Relaxed crystal structures

Tb2SnS5 (Pbam), relaxed in PBE:
{"group": "Pbam", "cell": {"a": 7.775, "b": 11.416, "c": 3.828}, "sites": [["Tb", "4g", 0.0262, 0.3271, 0], ["Sn", "2b", 0, 0, 0.5], ["S", "2d", 0, 0.5, 0.5], ["S", "4g", 0.1684, 0.0988, 0], ["S", "4h", 0.1785, 0.8052, 0.5]]}

LiCaAuSn (F-43m), relaxed in PBE:
{"group": "F-43m", "cell": {"a": 6.946}, "sites": [["Sn", "4a", 0, 0, 0], ["Ca", "4b", 0.5, 0.5, 0.5], ["Au", "4c", 0.25, 0.25, 0.25], ["Li", "4d", 0.75, 0.75, 0.75]]}

LiLaPtSn (F-43m), relaxed in PBE:
{"group": "F-43m", "cell": {"a": 6.974}, "sites": [["Sn", "4a", 0, 0, 0], ["La", "4b", 0.5, 0.5, 0.5], ["Pt", "4c", 0.25, 0.25, 0.25], ["Li", "4d", 0.75, 0.75, 0.75]]}

Sc2Pt2SnTe (I-42d), relaxed in PBE:
{"group": "I-42d", "cell": {"a": 6.411, "c": 12.889}, "sites": [["Sn", "4a", 0, 0, 0], ["Te", "4b", 0, 0, 0.5], ["Sc", "8c", 0, 0, 0.2451], ["Pt", "8d", 0.245, 0.25, 0.125]]}

Hf2Ir2SnTe (I-42d), relaxed in PBE:
{"group": "I-42d", "cell": {"a": 6.346, "c": 12.735}, "sites": [["Sn", "4a", 0, 0, 0], ["Te", "4b", 0, 0, 0.5], ["Hf", "8c", 0, 0, 0.2455], ["Ir", "8d", 0.2544, 0.25, 0.125]]}

Zr2Ir2SnSe (I-42d), relaxed in PBE:
{"group": "I-42d", "cell": {"a": 6.277, "c": 12.654}, "sites": [["Sn", "4a", 0, 0, 0], ["Se", "4b", 0, 0, 0.5], ["Zr", "8c", 0, 0, 0.2469], ["Ir", "8d", 0.2547, 0.25, 0.125]]}
